Relaxed surfaces of CoAsS (Pmn21)

Miller indices refer to the conventional cell with roughly a = 3.4 Å, b = 4.6 Å, c = 5.6 Å. A slab's termination, or an adsorbate's site, needn't be the most stable one. Unless it was free, the lattice is the bulk crystal's, which may come from another functional.

A (110) slab (10 As, 10 Co and 10 S atoms), relaxed in r2SCAN:
30
Lattice="5.5464 0 0 0 5.7481 0 0 0 26.2347" pbc="T T F"
As 4.819 5.07 7.077
S 3.51 2.129 7.196
Co 5.493 1.393 7.754
Co 2.852 4.124 7.796
S 0.718 3.484 8.019
As 2.079 0.573 8.123
As 4.832 1.184 9.847
S 3.484 4.07 9.822
Co 5.544 3.332 10.304
Co 2.763 0.369 10.411
As 2.079 2.528 10.914
S 0.702 5.422 10.905
As 4.857 3.249 12.529
S 3.468 0.341 12.588
Co 2.774 2.452 13.146
Co 0.001 5.393 13.089
S 0.694 1.756 13.647
As 2.084 4.595 13.705
S 3.475 2.422 15.329
As 4.852 5.317 15.32
Co 5.536 1.727 15.824
Co 2.771 4.513 15.93
As 2.059 0.912 16.388
S 0.71 3.774 16.412
As 4.853 1.524 18.112
S 3.491 4.36 18.216
Co 0.079 3.721 18.439
Co 2.72 0.703 18.481
S 0.737 5.716 19.039
As 2.045 2.774 19.158
